Relaxed point defects in InAlO3 (P63/mmc)

Each is one defect in a periodic cell, named by the atoms that it adds and removes. Nearby atoms may have rearranged, and its site needn't be the most stable one. Unless it was free, the lattice is the bulk crystal's, which may come from another functional.

Sn in place of one In atom (Al18In17O54Sn, charge +1), loosely relaxed in r2SCAN:
90
Lattice="9.7531 0 0 4.8765 8.4464 0 0 0 11.8731" pbc="T T T"
In 6.49 0 0.002
In 1.635 2.828 0.002
In 4.878 2.818 0.006
In 6.508 5.622 0.001
Sn 4.879 8.443 0.001
O 9.752 1.789 1.069
O 3.239 1.868 1.076
O 6.516 1.87 1.076
O 4.876 4.708 1.076
O 8.132 4.694 1.088
O 11.377 4.696 1.088
O 9.752 7.504 1.089
O 6.428 7.552 1.071
O 13.081 7.55 1.071
O 4.875 2.815 2.935
O 8.141 2.81 2.943
O 11.363 2.81 2.937
O 6.504 5.645 2.939
O 13 5.644 2.944
O 8.115 8.435 2.944
O 11.389 8.435 2.938
O 0 0 2.992
Al 3.246 1.874 2.961
Al 6.506 1.874 2.961
Al 9.753 1.868 2.989
Al 4.877 4.697 2.962
Al 8.132 4.695 2.968
Al 11.373 4.695 2.968
O 9.752 5.63 2.962
Al 6.494 7.511 2.989
Al 9.752 7.501 2.968
Al 13.011 7.512 2.988
O 3.252 1.879 4.832
O 6.501 1.876 4.831
O 4.879 4.691 4.832
O 8.126 4.693 4.839
O 11.38 4.69 4.838
O 9.755 7.51 4.839
O 9.755 1.883 4.851
O 6.507 7.504 4.852
O 12.999 7.506 4.851
In 0.001 0.001 5.935
In 3.256 0.001 5.932
In 6.5 0.001 5.938
In 1.628 2.82 5.938
In 4.878 2.816 5.936
In 8.127 2.819 5.932
In 3.25 5.628 5.931
In 6.506 5.629 5.939
In 9.755 5.632 5.94
O 1.634 0.943 7.02
O 4.877 0.937 7.034
O 8.125 0.944 7.02
O 3.251 3.759 7.033
O 6.508 3.756 7.034
O 9.754 3.756 7.041
O 4.877 6.565 7.019
O 8.131 6.573 7.041
O 11.382 6.57 7.04
O 0.003 0.003 8.879
O 3.242 0.014 8.935
O 6.517 0.014 8.93
Al 1.621 0.936 8.882
Al 4.88 0.947 8.905
Al 8.138 0.936 8.883
O 1.632 2.803 8.929
O 4.881 2.818 8.908
O 8.128 2.802 8.934
Al 3.259 3.753 8.904
Al 6.5 3.753 8.904
Al 9.756 3.75 8.911
O 3.27 5.638 8.934
O 6.491 5.639 8.929
O 9.757 5.634 8.935
Al 4.879 6.58 8.881
Al 8.126 6.575 8.911
Al 11.387 6.575 8.91
O 1.55 0.898 10.804
O 4.88 0.945 10.784
O 8.206 0.894 10.805
O 9.757 3.74 10.796
O 3.257 3.752 10.783
O 6.5 3.755 10.783
O 8.116 6.577 10.795
O 11.394 6.58 10.796
O 4.88 6.659 10.801
In 3.265 0.001 11.869
In 8.121 2.828 11.869
In 3.247 5.621 11.868
In 9.755 5.632 11.866

Sn in place of one In atom (Al18In17O54Sn, charge -1), loosely relaxed in r2SCAN:
90
Lattice="9.7531 0 0 4.8765 8.4464 0 0 0 11.8731" pbc="T T T"
Sn 9.754 0.007 0.043
In 4.879 2.821 0.016
In 9.754 5.636 0.04
O 3.254 1.884 1.117
O 6.503 1.885 1.117
O 4.877 4.697 1.115
O 8.114 4.692 1.106
O 11.392 4.693 1.106
O 9.752 7.525 1.106
O 9.754 2.098 1.163
O 6.666 7.418 1.153
O 12.845 7.416 1.152
O 9.753 0.008 2.91
O 3.266 0.022 3.022
O 6.487 0.022 3.018
Al 3.261 1.887 2.988
Al 6.492 1.886 2.988
Al 9.753 1.91 2.98
O 1.652 2.826 3.028
O 4.876 2.822 2.985
O 8.1 2.825 3.031
Al 4.876 4.688 2.985
Al 8.12 4.695 2.976
Al 11.385 4.696 2.975
O 3.259 5.616 3.027
O 6.493 5.617 3.024
O 9.752 5.635 2.957
Al 6.521 7.504 2.98
Al 9.753 7.518 2.976
Al 12.983 7.503 2.979
O 9.755 1.864 4.847
O 6.485 7.526 4.848
O 13.022 7.528 4.847
O 3.264 1.888 4.867
O 6.489 1.886 4.867
O 4.879 4.685 4.866
O 8.143 4.711 4.852
O 11.363 4.709 4.852
O 9.756 7.497 4.852
In 3.255 0.006 5.927
In 6.501 0.006 5.934
In 8.127 2.825 5.919
In 11.382 2.826 5.924
In 6.504 5.638 5.924
In 13.005 5.638 5.92
In 9.754 0.008 5.969
In 4.878 2.821 5.975
In 9.755 5.638 5.963
O 1.631 0.949 7.031
O 4.877 0.939 7.025
O 8.127 0.951 7.031
O 9.753 3.75 7.011
O 3.248 3.768 7.024
O 6.511 3.766 7.025
O 4.878 6.574 7.032
O 8.119 6.581 7.013
O 11.392 6.579 7.013
O 9.757 0.012 8.928
Al 4.88 0.939 8.903
Al 1.65 0.96 8.898
Al 8.111 0.96 8.898
O 4.88 2.824 8.879
O 8.139 2.849 8.878
O 11.374 2.85 8.874
Al 3.248 3.767 8.902
Al 6.512 3.767 8.902
Al 9.756 3.772 8.892
O 6.527 5.636 8.879
O 9.756 5.64 8.854
O 12.985 5.636 8.881
Al 4.879 6.558 8.901
Al 8.138 6.574 8.894
Al 11.374 6.573 8.894
O 8.147 8.435 8.873
O 11.366 8.436 8.868
O 1.775 1.03 10.724
O 7.979 1.026 10.723
O 4.878 6.425 10.731
O 4.88 0.955 10.772
O 3.263 3.756 10.772
O 6.495 3.757 10.773
O 9.756 3.785 10.764
O 8.149 6.564 10.765
O 11.359 6.566 10.764
In 3.266 0.007 11.864
In 6.49 0.005 11.869
In 8.123 2.832 11.861
In 11.387 2.833 11.865
In 6.51 5.625 11.863
In 12.997 5.625 11.86
